Relaxed structures: P4/nmm BaHfN2(001) on Pm-3m BaZrO3(100)

1 cell of BaHfN2(001) on 1 of BaZrO3(100), with [010] along [010]; the film is strained by +1.7% and +1.7% in the plane and −1.6% along its normal. The learned potential PET-MAD placed the film on the substrate, for up to three pairs of terminations. DFT then relaxed up to 6 Å on each side of the interface, with the rest of the substrate held and the rest of the film rigid, and the same atoms of each slab alone.

The interface (11 Ba, 6 Hf, 12 N, 15 O and 5 Zr atoms), relaxed in r2SCAN+rVV10:
49
Lattice="4.1947 0 0 0 4.1947 0 0 0 57.6" pbc="T T F"
O 2.089 2.092 7.253
Ba 0.007 0.002 7.403
Zr 2.098 2.097 9.294
O 4.193 2.091 9.32
O 2.095 4.192 9.32
O 2.097 2.096 11.445
Ba 0 4.194 11.468
O 2.097 0 13.534
O 0 2.097 13.534
Zr 2.097 2.097 13.534
Ba 0 0 15.632
O 2.097 2.097 15.632
O 2.097 0 17.729
O 0 2.097 17.729
Zr 2.097 2.097 17.729
Ba 0 0 19.826
O 2.097 2.097 19.826
O 2.098 0.001 21.923
O 0 2.098 21.923
Zr 2.097 2.099 21.927
Ba 4.193 0.004 23.991
O 2.099 2.098 24.019
O 2.098 0.003 26.101
O 0 2.1 26.101
Zr 2.097 2.101 26.146
Ba 0 0.004 28.029
N 2.098 2.1 28.343
Hf 2.098 2.101 30.306
N 2.098 0.004 31.001
N 0.001 2.102 31.001
Hf 0.001 0.004 31.68
N 0.001 0.005 33.645
Ba 2.098 2.102 33.837
Ba 0 0.005 36.357
N 2.098 2.103 36.549
Hf 2.098 2.103 38.521
N 2.098 0.005 39.212
N 0 2.102 39.209
Hf 0.001 0.005 39.899
N 0.001 0.005 41.871
Ba 2.098 2.102 42.063
Ba 0 0.005 44.582
N 2.098 2.103 44.775
Hf 2.099 2.102 46.742
N 2.099 0.004 47.426
N 0.001 2.102 47.425
Hf 0.001 0.004 48.117
N 0 0.003 50.069
Ba 2.103 2.101 50.365

The strained slab of P4/nmm BaHfN2(001) alone (6 Ba, 6 Hf and 12 N atoms), relaxed in r2SCAN+rVV10:
24
Lattice="4.1947 0 0 0 4.1947 0 0 0 35.84" pbc="T T F"
Ba 4.155 4.177 6.817
N 2.137 2.124 7.07
Hf 2.107 2.109 9.021
N 2.107 0.012 9.714
N 0.007 2.111 9.715
Hf 0.008 0.013 10.401
N 0.004 0.013 12.367
Ba 2.101 2.11 12.559
Ba 0.003 0.013 15.078
N 2.101 2.111 15.27
Hf 2.101 2.11 17.242
N 2.101 0.013 17.933
N 0.004 2.11 17.93
Hf 0.004 0.013 18.62
N 0.004 0.013 20.592
Ba 2.101 2.11 20.784
Ba 0.003 0.013 23.303
N 2.101 2.111 23.496
Hf 2.103 2.11 25.464
N 2.102 0.012 26.147
N 0.004 2.11 26.146
Hf 0.005 0.012 26.838
N 0.003 0.011 28.791
Ba 2.106 2.108 29.086

The interface (11 Ba, 6 Hf, 12 N, 15 O and 5 Zr atoms), relaxed in r2SCAN+rVV10:
49
Lattice="4.1947 0 0 0 4.1947 0 0 0 57.6" pbc="T T F"
O 0.002 2.095 7.035
O 2.101 4.192 7.036
Zr 2.095 2.093 7.063
O 2.1 2.096 9.046
Ba 4.193 4.192 8.97
O 0.001 2.095 11.156
Zr 2.095 2.096 11.165
O 2.1 4.194 11.158
Ba 0 0 13.241
O 2.097 2.097 13.241
O 2.097 0 15.338
O 0 2.097 15.338
Zr 2.097 2.097 15.338
Ba 0 0 17.435
O 2.097 2.097 17.435
O 2.097 0 19.533
O 0 2.097 19.533
Zr 2.097 2.097 19.533
Ba 4.193 0.001 21.611
O 2.099 2.097 21.627
O 2.101 0 23.725
O 0.002 2.097 23.724
Zr 2.099 2.097 23.745
Ba 0.004 4.194 25.703
O 2.098 2.099 25.831
Ba 2.104 2.096 28.377
N 0.007 0.004 28.524
Hf 0.008 0.003 30.49
N 2.105 0.003 31.181
N 0.008 2.1 31.181
Hf 2.106 2.1 31.875
N 2.107 2.101 33.839
Ba 0.009 0.004 34.031
Ba 2.106 2.101 36.55
N 0.009 0.004 36.743
Hf 0.009 0.004 38.714
N 2.106 0.004 39.402
N 0.009 2.102 39.405
Hf 2.106 2.102 40.092
N 2.107 2.101 42.064
Ba 0.009 0.004 42.256
Ba 2.106 2.101 44.775
N 0.009 0.004 44.968
Hf 0.01 0.004 46.936
N 2.106 0.004 47.618
N 0.01 2.101 47.619
Hf 2.107 2.101 48.31
N 2.105 2.099 50.263
Ba 0.014 0.002 50.558
